Relaxed structures from a DFT study of an N vacancy near the interface of Si3N4 on the polar faces of Al0.25Ga0.75N

They can include metastable forms and reference structures, such as a clean host or a free molecule. Learned potentials proposed many of the starting structures, and made any amorphous part.

A periodic cell (Al20Ga55H21N145Si50, net moment 1 μB), relaxed in HSE06:
291
Lattice="11.4786 0 0 -0.4415 11.4701 0 -0.3003 -0.2072 23.7841" pbc="T T T"
H 7.36 10.262 0.043
N 10.216 1.17 0.477
N 0.061 6.603 0.519
N 9.2 4.382 0.668
N 4.308 11.099 0.719
N 7.02 1.956 0.785
N 3.868 2.659 0.761
N 0.782 3.482 0.807
N 6.123 5.008 0.792
N 2.141 8.882 0.848
N 10.579 9.658 0.831
N 1.648 0.393 0.948
N 8.328 7.351 0.93
N 3.129 5.777 0.959
N 5.262 8.014 0.982
N 7.491 10.399 1.031
Ga 8.767 2.476 1.24
Ga 10.161 7.833 1.332
Al 9.27 10.947 1.331
Ga 6.549 0.253 1.407
Ga 3.373 0.879 1.423
Al 0.421 1.652 1.352
Ga 5.707 3.159 1.38
Ga 2.615 4.052 1.413
Ga 10.986 4.841 1.373
Ga 7.87 5.554 1.45
Ga 1.815 7.027 1.359
Al 0.855 10.168 1.423
Al 4.783 6.243 1.482
Ga 3.921 9.337 1.477
Ga 7.01 8.607 1.562
N 8.808 2.5 3.249
N 9.245 10.923 3.245
N 0.371 1.74 3.267
N 5.676 3.302 3.343
N 10.985 4.827 3.291
N 10.121 7.825 3.294
N 0.874 10.062 3.33
N 6.538 0.19 3.359
N 3.505 0.943 3.371
N 2.595 4.029 3.374
N 7.847 5.53 3.372
N 4.839 6.306 3.393
N 1.751 7.096 3.361
N 3.912 9.319 3.41
N 6.967 8.598 3.47
Ga 1.701 0.433 3.911
Ga 10.113 1.229 3.941
Ga 7.012 1.997 3.919
Ga 0.824 3.505 3.95
Ga 9.225 4.271 3.945
Al 3.052 5.806 3.909
Ga 10.562 9.631 3.933
Ga 3.918 2.74 3.98
Al 6.106 5.035 3.973
Ga -0.015 6.59 3.982
Ga 8.349 7.326 3.981
Al 5.226 8.068 4.008
Al 2.155 8.841 3.987
Ga 7.466 10.423 3.969
Ga 4.357 11.134 4.029
N 3.005 5.831 5.84
N 1.704 0.454 5.886
N 10.107 1.22 5.894
N 6.998 1.95 5.894
N 3.904 2.742 5.923
N 0.786 3.536 5.909
N 9.265 4.291 5.897
N 6.119 5.031 5.858
N -0.022 6.549 5.935
N 8.346 7.352 5.917
N 5.198 8.123 5.89
N 2.174 8.844 5.891
N 10.545 9.643 5.883
N 7.431 10.45 5.921
N 4.378 11.124 5.981
Al 6.556 0.208 6.528
Ga 8.771 2.491 6.509
Ga 5.678 3.249 6.528
Ga 2.577 4.043 6.515
Al 10.994 4.794 6.517
Ga 7.885 5.549 6.493
Ga 4.781 6.311 6.503
Al 1.73 7.086 6.481
Ga 10.123 7.865 6.531
Ga 6.983 8.638 6.498
Al 3.901 9.36 6.517
Ga 0.841 10.139 6.541
Ga 9.219 10.91 6.541
Ga 3.461 0.958 6.558
Ga 0.395 1.731 6.55
N 6.54 0.217 8.434
N 10.995 4.79 8.415
N 7.831 5.553 8.429
N 1.728 7.097 8.373
N 6.949 8.628 8.444
N 3.923 9.332 8.409
N 3.427 1 8.521
N 0.42 1.7 8.523
N 8.761 2.502 8.453
N 5.635 3.283 8.487
N 2.613 4.007 8.477
N 4.829 6.316 8.466
N 10.109 7.91 8.473
N 0.849 10.191 8.516
N 9.215 10.915 8.495
Ga 9.202 4.312 9.025
Al 6.109 5.034 9.042
Ga -0.036 6.604 9.022
Ga 8.315 7.361 9.01
Al 5.224 8.092 9.018
Ga 10.091 1.236 9.106
Ga 6.984 1.999 9.089
Al 3.9 2.758 9.095
Ga 0.844 3.516 9.124
Ga 3.023 5.817 9.078
Ga 2.155 8.858 9.104
Ga 7.429 10.41 9.082
Ga 4.314 11.135 9.062
Al 1.72 0.454 9.161
Ga 10.563 9.694 9.186
N 6.124 5.01 10.938
N -0.023 6.651 10.947
N 8.336 7.391 10.919
N 5.207 8.098 10.907
N 3.9 2.773 10.995
N 9.191 4.324 10.95
N 2.958 5.853 11.025
N 7.427 10.422 11.048
N 4.265 11.056 11.005
N 1.685 0.458 11.085
N 10.066 1.303 11.052
N 7.036 1.989 11.062
N 0.813 3.504 11.121
N 2.171 8.816 11.075
N 10.555 9.763 11.208
Ga 10.963 4.875 11.523
Ga 4.778 6.287 11.538
Ga 6.463 0.177 11.598
Al 0.352 1.714 11.642
Al 8.784 2.589 11.574
Ga 5.666 3.24 11.619
Ga 7.855 5.632 11.578
Ga 10.089 7.909 11.6
Ga 6.977 8.606 11.559
Al 3.92 9.274 11.592
Ga 3.473 0.975 11.7
Al 1.663 7.082 11.674
Ga 2.597 4.068 11.761
Ga 9.128 11.035 11.751
Ga 0.937 10.127 11.867
H 0.244 1.508 13.223
H 3.701 1.137 13.284
N 6.093 0.053 13.435
N 8.939 2.965 13.379
N 10.781 5.223 13.449
N 4.998 6.136 13.433
N 6.96 8.306 13.45
N 8.061 5.792 13.496
N 1.372 7.181 13.546
N 9.967 7.837 13.494
N 4.038 8.711 13.549
N 2.928 4.308 13.636
N 5.558 3.169 13.73
N 9.008 0.025 13.819
N 1.563 9.856 13.828
H 6.526 3.433 13.944
H -0.035 4.558 13.873
Si 9.138 4.588 13.923
H 4.242 9.646 13.935
Si 8.371 7.438 14.012
Si 5.469 7.644 14.034
Si -0.238 6.866 14.111
Si 4.525 4.69 14.185
H 0.433 2.662 14.294
Si 2.367 8.366 14.316
H 9.309 11.008 14.369
Si 5.61 1.387 14.457
Si 6.945 11.224 14.508
Si 8.838 1.749 14.567
N 0.538 3.405 14.994
Si 2.151 3.938 15.101
Si 0.901 10.627 15.131
N 7.258 1.426 15.161
N 1.54 0.829 15.415
N 10.675 10.687 15.539
N 9.185 4.334 15.589
N 3.355 2.791 15.694
N 5.663 7.705 15.744
N 8.432 7.899 15.721
N 4.66 0.523 15.782
N 10.096 1.857 15.766
N 6.572 10.236 15.828
N 4.659 4.911 15.906
N -0.421 6.82 15.859
Si 10.6 3.48 16.014
N 2.797 8.056 16.01
Si -0.093 0.841 16.143
Si 3.04 1.229 16.148
H 9.02 5.121 16.201
N 1.901 5.286 16.225
Si 7.002 8.632 16.31
Si 9.779 7.62 16.748
H 6.433 2.167 16.847
Si 4.516 3.431 16.801
Si 4.362 7.972 16.755
N 1.268 10.029 16.768
Si 5.229 10.897 16.801
Si 3.396 5.467 17.006
Si 0.449 5.776 16.992
Si -0.379 10.233 17.163
N 4.196 9.617 17.397
N 5.728 2.502 17.512
N 11.044 4.24 17.453
Si 2.482 9.158 17.465
H 6.796 6.07 17.666
N 2.684 1.404 17.82
N 10.276 8.948 17.79
N -0.119 0.362 17.863
N 9.379 6.468 17.94
N 4.038 6.731 17.948
N 3.478 4.079 18.027
N 6.978 8.809 18.02
N 6.698 0.137 18.134
H 2.106 0.673 18.21
N 0.576 6.768 18.423
Si 7.9 6.036 18.639
H 8.681 2.166 18.683
Si 2.634 2.825 18.782
Si 7.316 10.389 18.798
Si 5.864 1.449 18.933
Si 10.041 3.914 18.893
N 9.642 2.237 18.995
N 8.334 4.462 19.182
Si 10.543 6.549 19.226
N 2.123 8.81 19.203
Si 10.377 0.716 19.271
N 8.973 10.726 19.322
Si 10.09 9.332 19.491
Si 4.239 6.161 19.627
Si 6.423 8.191 19.614
N 1.193 3.001 19.752
Si 1.587 7.231 19.772
N 10.904 5.006 19.916
N 5.428 4.905 20.005
N 3.631 2.514 20.116
N 2.525 5.802 20.091
N 7.461 6.895 20.082
N 6.361 2.528 20.203
N 4.851 7.722 20.221
N 9.874 7.807 20.182
N 6.698 9.751 20.209
N 2.302 0.283 20.283
Si 7.096 4.101 20.288
Si 3.971 0.854 20.385
Si 1.073 4.623 20.444
N -0.006 9.902 20.415
Si 1.743 10.036 20.425
Si 4.881 3.426 20.643
Si 1.207 1.551 20.854
H -0.36 10.712 20.941
N 11.042 0.903 20.987
Si 8.664 7.356 21.317
H 0.155 8.192 21.339
N 0.691 7.326 21.379
Si 4.388 8.636 21.612
N 3.018 9.758 21.669
Si 7.206 9.996 21.789
N 7.365 4.31 22.027
N 8.358 0.2 22.068
N 4.237 0.921 22.134
N 0.762 4.781 22.16
N 9.548 6.001 22.197
N 8.151 8.662 22.244
N 1.719 2.251 22.349
N 4.567 3.645 22.305
H 7.589 0.769 22.441
Si 9.82 1.197 22.38
N 10.117 2.981 22.37
H 5.51 6.122 22.415
N 5.461 9.876 22.362
Si -0.17 6.203 22.479
Si 8.979 4.372 22.676
Si 4.057 10.831 22.739
Si 3.486 2.358 22.808
Si 5.809 4.738 22.831
Si 0.393 3.287 22.866
H 1.906 8.687 23.612
H 10.231 9.438 23.594
H 7.968 7.337 23.706
H 4.954 7.814 23.738

A periodic cell (Al20Ga55H21N145Si50, charge -1), relaxed in HSE06:
291
Lattice="11.4786 0 0 -0.4415 11.4701 0 -0.3003 -0.2072 23.7841" pbc="T T T"
H 7.38 10.268 0.032
N 10.206 1.171 0.499
N 0.045 6.591 0.516
N 9.186 4.376 0.675
N 6.084 4.982 0.735
N 7.014 1.943 0.802
N 3.873 2.661 0.772
N 0.775 3.479 0.826
N 10.567 9.652 0.828
N 4.292 11.053 0.813
N 8.305 7.341 0.909
N 5.245 8.013 0.92
N 2.126 8.866 0.851
N 1.642 0.385 0.981
N 3.109 5.77 0.958
N 7.485 10.388 1.026
Ga 8.767 2.462 1.235
Ga 1.79 7.014 1.349
Ga 10.146 7.82 1.312
Al 9.263 10.946 1.33
Ga 6.541 0.239 1.409
Ga 3.366 0.878 1.441
Al 0.41 1.649 1.357
Ga 5.7 3.151 1.375
Ga 2.606 4.041 1.41
Ga 10.972 4.835 1.371
Ga 7.832 5.536 1.414
Al 4.774 6.233 1.433
Al 0.845 10.155 1.425
Ga 6.99 8.599 1.542
Ga 3.897 9.294 1.511
N 9.233 10.915 3.247
N 0.36 1.735 3.276
N 8.796 2.493 3.252
N 5.666 3.297 3.343
N 10.971 4.821 3.293
N 7.827 5.523 3.348
N 10.104 7.816 3.281
N 0.862 10.049 3.335
N 6.531 0.18 3.366
N 3.496 0.938 3.388
N 2.586 4.024 3.376
N 4.833 6.305 3.362
N 1.735 7.087 3.358
N 3.899 9.296 3.433
N 6.95 8.589 3.453
Ga 1.688 0.425 3.907
Ga 10.101 1.223 3.941
Ga 7.002 1.991 3.914
Ga 0.813 3.501 3.947
Ga 9.207 4.266 3.933
Al 3.045 5.802 3.891
Ga 10.547 9.62 3.927
Ga 3.909 2.737 3.981
Al 6.092 5.031 3.959
Ga -0.031 6.583 3.975
Ga 8.333 7.316 3.963
Al 5.218 8.053 4.01
Al 2.139 8.826 3.992
Ga 7.456 10.413 3.965
Ga 4.348 11.124 4.028
N 6.106 5.027 5.848
N 2.997 5.827 5.83
N 1.691 0.446 5.886
N 10.094 1.214 5.895
N 6.985 1.944 5.893
N 3.894 2.738 5.925
N 0.774 3.532 5.907
N 9.25 4.287 5.889
N -0.035 6.544 5.929
N 8.333 7.345 5.904
N 5.191 8.113 5.89
N 2.16 8.836 5.894
N 10.531 9.635 5.88
N 7.42 10.442 5.919
N 4.367 11.117 5.981
Al 6.545 0.202 6.526
Ga 0.383 1.726 6.547
Ga 8.758 2.488 6.505
Ga 5.667 3.245 6.525
Ga 2.566 4.039 6.51
Al 10.98 4.789 6.51
Ga 7.871 5.544 6.486
Ga 4.77 6.304 6.502
Al 1.718 7.078 6.477
Ga 10.11 7.858 6.526
Ga 6.975 8.631 6.497
Al 3.891 9.352 6.514
Ga 0.828 10.132 6.54
Ga 9.207 10.903 6.539
Ga 3.45 0.952 6.555
N 6.529 0.214 8.431
N 8.748 2.499 8.449
N 10.982 4.787 8.407
N 7.818 5.55 8.423
N 1.716 7.091 8.369
N 6.939 8.624 8.441
N 3.913 9.328 8.404
N 3.415 0.997 8.518
N 0.408 1.696 8.517
N 5.624 3.28 8.484
N 2.602 4.003 8.472
N 4.819 6.312 8.464
N 10.096 7.904 8.468
N 0.836 10.184 8.511
N 9.202 10.909 8.491
Ga 9.19 4.31 9.022
Al 6.099 5.03 9.044
Ga -0.047 6.598 9.02
Ga 8.304 7.355 9.011
Al 5.214 8.091 9.016
Ga 10.079 1.232 9.103
Ga 6.972 1.997 9.092
Al 3.888 2.755 9.095
Ga 0.831 3.512 9.12
Ga 3.011 5.812 9.077
Ga 2.145 8.853 9.102
Ga 7.417 10.408 9.085
Ga 4.303 11.132 9.062
Al 1.707 0.448 9.157
Ga 10.551 9.689 9.188
N 9.181 4.325 10.944
N 6.115 5.008 10.937
N -0.032 6.647 10.944
N 8.325 7.387 10.918
N 5.198 8.102 10.901
N 10.052 1.299 11.044
N 3.887 2.771 10.993
N 2.95 5.851 11.019
N 7.413 10.422 11.048
N 4.253 11.055 11.002
N 1.667 0.452 11.073
N 7.024 1.991 11.064
N 0.8 3.501 11.113
N 2.164 8.813 11.069
N 10.543 9.758 11.204
Ga 10.953 4.872 11.53
Ga 4.77 6.292 11.531
Ga 6.448 0.179 11.608
Al 0.339 1.71 11.638
Al 8.777 2.591 11.572
Ga 5.65 3.239 11.628
Ga 7.846 5.629 11.588
Ga 10.079 7.905 11.602
Ga 6.968 8.605 11.561
Al 3.91 9.275 11.596
Ga 3.451 0.971 11.701
Al 1.655 7.08 11.673
Ga 2.581 4.066 11.762
Ga 9.117 11.032 11.761
Ga 0.928 10.122 11.87
H 0.231 1.51 13.214
H 3.631 1.121 13.274
N 6.069 0.055 13.443
N 8.96 2.966 13.369
N 4.993 6.155 13.419
N 6.958 8.308 13.449
N 10.781 5.224 13.452
N 8.06 5.786 13.503
N 1.369 7.179 13.54
N 9.96 7.833 13.491
N 4.034 8.719 13.549
N 2.898 4.332 13.629
N 5.543 3.186 13.735
N 9.017 0.004 13.802
N 1.553 9.847 13.815
H 6.509 3.466 13.934
H -0.038 4.558 13.887
Si 9.144 4.585 13.936
H 4.231 9.655 13.936
Si 8.366 7.438 14.021
Si 5.464 7.656 14.043
Si -0.239 6.868 14.112
Si 4.487 4.727 14.174
H 0.436 2.67 14.314
Si 2.36 8.364 14.321
H 9.316 10.981 14.358
Si 5.63 1.402 14.483
Si 8.872 1.739 14.547
Si 6.943 11.222 14.5
N 0.534 3.422 15.003
N 7.292 1.425 15.111
Si 2.145 3.956 15.117
Si 0.879 10.614 15.119
N 1.517 0.815 15.377
N 10.656 10.668 15.521
N 9.184 4.324 15.599
N 3.352 2.793 15.668
N 8.426 7.908 15.723
N 4.662 0.565 15.796
N 10.111 1.857 15.755
N 5.662 7.719 15.753
N 6.555 10.257 15.834
N 4.594 4.966 15.876
N -0.409 6.837 15.852
N 2.79 8.059 16.008
Si 3.01 1.234 16.121
Si 10.607 3.481 16.051
Si -0.107 0.818 16.155
H 9.018 5.108 16.215
N 1.908 5.28 16.266
Si 7 8.658 16.316
H 6.698 2.811 16.454
Si 4.55 3.464 16.72
Si 9.785 7.628 16.742
N 1.241 10.001 16.748
Si 4.345 7.961 16.758
Si 5.198 10.935 16.827
Si 0.452 5.786 17.005
Si 3.39 5.432 17.07
Si -0.404 10.209 17.149
N 5.999 2.813 17.195
N 4.186 9.616 17.394
N 11.064 4.276 17.459
Si 2.467 9.169 17.477
H 6.849 6.07 17.664
N 2.577 1.353 17.756
N 10.239 8.95 17.793
N -0.157 0.303 17.858
N 9.421 6.476 17.926
H 8.185 2.131 18.045
N 3.559 3.993 18.038
N 4.038 6.724 17.967
N 6.994 8.848 18.032
N 6.604 0.178 18.146
H 1.94 0.656 18.114
Si 6.814 1.917 18.435
N 0.607 6.811 18.412
Si 7.961 6.045 18.633
Si 2.8 2.67 18.805
Si 7.258 10.451 18.794
Si 10.124 3.879 18.955
N 9.949 2.293 19.144
Si 10.588 6.531 19.227
N 2.128 8.835 19.23
Si 10.372 0.754 19.295
N 8.446 4.545 19.261
N 8.913 10.727 19.364
Si 10.049 9.329 19.496
Si 6.445 8.169 19.585
Si 4.267 6.234 19.681
N 4.028 2.082 19.834
Si 1.602 7.247 19.784
N 1.489 3.001 19.89
N -0.45 5.016 19.925
N 6.571 2.598 20.035
N 5.431 4.894 20.025
N 2.565 5.838 20.111
N 7.463 6.9 20.075
N 9.875 7.781 20.169
N 4.857 7.866 20.179
N 6.52 9.796 20.203
N 2.251 0.234 20.349
Si 7.164 4.19 20.301
N -0.064 9.873 20.447
Si 3.992 0.493 20.511
Si 5.012 3.248 20.488
Si 1.191 4.623 20.466
Si 1.682 10.001 20.501
Si 4.589 9.558 20.805
Si 1.222 1.518 20.915
H -0.4 10.711 20.957
N 11.07 0.844 21.091
Si 8.67 7.367 21.306
H 0.136 8.186 21.344
N 0.689 7.329 21.385
N 2.982 9.663 21.749
Si 7.185 10.064 21.785
N 7.36 4.342 22.046
N 8.36 0.228 22.074
N 4.151 0.826 22.245
N 4.595 3.502 22.169
N 0.806 4.781 22.184
N 9.548 6.004 22.197
N 8.139 8.714 22.171
N 5.449 10.015 22.328
H 7.588 0.803 22.427
Si 9.845 1.203 22.372
N 1.725 2.227 22.411
N 10.129 2.994 22.398
H 5.381 6.068 22.383
Si -0.161 6.188 22.455
Si 8.98 4.373 22.683
Si 3.488 2.302 22.817
Si 5.749 4.687 22.752
Si 0.407 3.29 22.877
Si 3.976 10.734 22.855
H 1.927 8.681 23.614
H 10.23 9.445 23.59
H 7.944 7.307 23.685
H 4.972 7.889 23.687

A periodic cell (Al20Ga55H21N145Si50, charge -2, net moment 1 μB), relaxed in HSE06:
291
Lattice="11.4786 0 0 -0.4415 11.4701 0 -0.3003 -0.2072 23.7841" pbc="T T T"
H 7.374 10.264 0.027
N 10.21 1.167 0.484
N 0.049 6.594 0.502
N 9.185 4.377 0.666
N 6.084 4.981 0.732
N 7.011 1.942 0.786
N 3.872 2.661 0.768
N 0.774 3.478 0.819
N 2.126 8.866 0.848
N 10.568 9.651 0.822
N 4.292 11.052 0.81
N 3.111 5.769 0.945
N 8.304 7.342 0.903
N 5.244 8.012 0.917
N 1.643 0.383 0.969
N 7.484 10.387 1.02
Ga 8.763 2.461 1.236
Ga 1.792 7.013 1.349
Ga 10.149 7.818 1.312
Al 9.264 10.946 1.327
Ga 6.543 0.241 1.411
Ga 3.365 0.877 1.442
Al 0.411 1.647 1.352
Ga 5.701 3.148 1.377
Ga 2.606 4.043 1.411
Ga 10.97 4.836 1.371
Ga 7.835 5.537 1.415
Al 4.773 6.232 1.434
Al 0.845 10.155 1.424
Ga 6.989 8.598 1.544
Ga 3.896 9.293 1.512
N 8.793 2.494 3.248
N 9.233 10.916 3.24
N 0.362 1.733 3.269
N 5.665 3.297 3.34
N 10.971 4.82 3.291
N 7.824 5.524 3.345
N 10.104 7.816 3.278
N 0.864 10.048 3.332
N 6.53 0.182 3.364
N 3.496 0.938 3.386
N 2.586 4.025 3.374
N 4.83 6.304 3.361
N 1.738 7.086 3.355
N 3.898 9.296 3.432
N 6.947 8.59 3.451
Ga 1.687 0.424 3.911
Ga 10.099 1.225 3.938
Ga 7.003 1.991 3.921
Ga 0.81 3.5 3.949
Ga 9.206 4.266 3.936
Al 3.043 5.802 3.897
Ga 10.546 9.62 3.928
Ga 3.909 2.737 3.983
Al 6.092 5.031 3.96
Ga -0.031 6.581 3.974
Ga 8.334 7.316 3.966
Al 5.217 8.053 4.012
Al 2.139 8.825 3.993
Ga 7.457 10.414 3.967
Ga 4.349 11.124 4.03
N 6.105 5.027 5.85
N 2.998 5.827 5.834
N 1.694 0.446 5.888
N 10.095 1.214 5.893
N 6.984 1.944 5.899
N 3.895 2.738 5.927
N 0.775 3.531 5.91
N 9.251 4.288 5.894
N -0.031 6.542 5.93
N 8.331 7.345 5.905
N 5.19 8.114 5.892
N 2.163 8.835 5.895
N 10.533 9.634 5.882
N 7.419 10.442 5.921
N 4.368 11.115 5.983
Al 6.545 0.202 6.53
Ga 0.383 1.724 6.55
Ga 8.759 2.487 6.507
Ga 5.668 3.245 6.529
Ga 2.566 4.038 6.514
Al 10.981 4.789 6.512
Ga 7.872 5.544 6.49
Ga 4.771 6.304 6.505
Al 1.719 7.078 6.479
Ga 10.11 7.855 6.525
Ga 6.975 8.631 6.499
Al 3.891 9.352 6.516
Ga 0.828 10.133 6.543
Ga 9.209 10.904 6.541
Ga 3.451 0.952 6.559
N 6.528 0.215 8.437
N 10.984 4.787 8.412
N 7.816 5.55 8.43
N 1.718 7.091 8.372
N 6.938 8.625 8.447
N 3.914 9.328 8.409
N 3.416 0.998 8.525
N 0.41 1.695 8.525
N 8.748 2.5 8.454
N 5.622 3.283 8.491
N 2.603 4.004 8.478
N 4.819 6.314 8.47
N 10.096 7.902 8.47
N 0.841 10.187 8.517
N 9.203 10.91 8.496
Ga 9.191 4.31 9.023
Al 6.098 5.032 9.047
Ga -0.047 6.599 9.02
Ga 8.304 7.356 9.011
Al 5.215 8.092 9.019
Ga 10.08 1.232 9.105
Ga 6.973 1.998 9.092
Al 3.888 2.756 9.098
Ga 0.831 3.511 9.122
Ga 3.012 5.813 9.078
Ga 2.144 8.854 9.104
Ga 7.418 10.409 9.086
Ga 4.304 11.132 9.064
Al 1.709 0.451 9.163
Ga 10.553 9.687 9.187
N 9.182 4.326 10.949
N 6.115 5.011 10.942
N -0.03 6.647 10.948
N 8.326 7.387 10.923
N 5.2 8.103 10.907
N 3.888 2.773 10.999
N 2.95 5.853 11.024
N 4.253 11.056 11.008
N 1.673 0.456 11.084
N 10.054 1.301 11.051
N 7.025 1.991 11.07
N 0.802 3.502 11.12
N 2.168 8.812 11.075
N 7.415 10.423 11.053
N 10.549 9.758 11.209
Ga 10.955 4.873 11.528
Ga 4.77 6.294 11.531
Ga 6.45 0.178 11.607
Al 0.34 1.713 11.641
Al 8.778 2.591 11.574
Ga 5.653 3.242 11.626
Ga 7.847 5.629 11.587
Ga 10.081 7.908 11.598
Ga 6.971 8.607 11.561
Al 3.912 9.275 11.598
Ga 3.457 0.974 11.704
Al 1.656 7.081 11.674
Ga 2.581 4.067 11.761
Ga 9.123 11.03 11.759
Ga 0.928 10.123 11.87
H 0.235 1.527 13.22
H 3.667 1.135 13.283
N 6.068 0.049 13.444
N 8.957 2.967 13.374
N 4.992 6.156 13.422
N 10.78 5.225 13.454
N 8.058 5.787 13.507
N 1.37 7.179 13.544
N 9.96 7.833 13.492
N 6.958 8.308 13.453
N 2.897 4.332 13.632
N 4.035 8.718 13.555
N 5.538 3.187 13.738
N 9.009 0.013 13.82
N 1.562 9.847 13.825
H 6.505 3.462 13.939
H -0.039 4.559 13.886
Si 9.143 4.586 13.937
H 4.233 9.654 13.939
Si 8.367 7.438 14.02
Si 5.465 7.655 14.043
Si -0.239 6.869 14.111
Si 4.487 4.726 14.173
H 0.433 2.673 14.31
Si 2.362 8.364 14.324
H 9.309 10.986 14.366
Si 5.613 1.398 14.47
Si 6.938 11.228 14.506
Si 8.863 1.741 14.552
N 0.533 3.42 15.005
N 7.277 1.432 15.111
Si 2.144 3.955 15.117
Si 0.881 10.614 15.122
N 1.514 0.815 15.378
N 10.658 10.666 15.524
N 9.185 4.327 15.6
N 3.349 2.792 15.669
N 8.427 7.911 15.723
N 4.655 0.56 15.796
N 10.105 1.858 15.761
N 5.663 7.718 15.755
N 6.551 10.259 15.837
N 4.593 4.964 15.877
N -0.409 6.839 15.852
N 2.79 8.057 16.013
Si 3.007 1.232 16.121
Si 10.605 3.481 16.05
Si -0.11 0.818 16.154
H 9.021 5.112 16.216
N 1.908 5.279 16.267
Si 6.999 8.659 16.315
H 6.672 2.736 16.437
Si 4.549 3.462 16.719
Si 9.786 7.63 16.741
Si 4.346 7.96 16.76
N 1.244 10.004 16.754
Si 5.194 10.935 16.828
Si 0.452 5.786 17.003
Si 3.391 5.431 17.069
N 5.992 2.801 17.195
Si -0.402 10.211 17.152
N 4.186 9.614 17.396
N 11.064 4.278 17.457
Si 2.468 9.167 17.477
H 6.85 6.072 17.66
N 2.576 1.352 17.756
N 10.24 8.952 17.793
N -0.157 0.305 17.858
N 9.422 6.478 17.925
H 8.181 2.127 18.046
N 3.56 3.993 18.037
N 4.04 6.722 17.967
N 6.995 8.847 18.031
N 6.602 0.177 18.146
H 1.938 0.657 18.115
Si 6.81 1.917 18.438
N 0.607 6.812 18.409
Si 7.961 6.045 18.629
Si 2.8 2.671 18.803
Si 7.258 10.451 18.792
Si 10.123 3.881 18.951
N 9.947 2.295 19.134
Si 10.589 6.533 19.226
N 2.129 8.834 19.229
Si 10.373 0.757 19.294
N 8.444 4.545 19.256
N 8.912 10.728 19.36
Si 10.048 9.331 19.495
Si 6.446 8.169 19.585
Si 4.268 6.233 19.68
N 4.028 2.083 19.832
Si 1.603 7.246 19.782
N 1.488 3.001 19.883
N -0.451 5.016 19.919
N 6.57 2.6 20.034
N 5.43 4.894 20.018
N 2.566 5.837 20.107
N 7.464 6.899 20.072
N 9.874 7.782 20.166
N 4.857 7.866 20.177
N 6.519 9.796 20.2
N 2.251 0.234 20.345
Si 7.163 4.192 20.299
N -0.064 9.874 20.444
Si 3.992 0.493 20.509
Si 5.011 3.249 20.487
Si 1.19 4.621 20.463
Si 1.683 10 20.499
Si 4.589 9.56 20.802
Si 1.222 1.518 20.91
H -0.398 10.714 20.951
N 11.07 0.845 21.079
Si 8.671 7.365 21.304
H 0.139 8.185 21.338
N 0.69 7.327 21.375
N 2.983 9.663 21.744
Si 7.184 10.067 21.783
N 7.359 4.344 22.04
N 8.359 0.229 22.067
N 4.15 0.826 22.24
N 4.594 3.502 22.165
N 0.806 4.78 22.177
N 9.548 6.003 22.187
N 8.138 8.715 22.161
N 5.448 10.017 22.323
H 7.592 0.799 22.44
Si 9.849 1.2 22.375
N 1.726 2.228 22.402
N 10.13 2.994 22.388
H 5.38 6.063 22.375
Si -0.159 6.189 22.455
Si 8.98 4.373 22.679
Si 3.487 2.301 22.817
Si 5.749 4.685 22.754
Si 0.406 3.289 22.874
Si 3.976 10.735 22.855
H 1.926 8.68 23.611
H 10.236 9.446 23.584
H 7.941 7.307 23.679
H 4.97 7.885 23.683
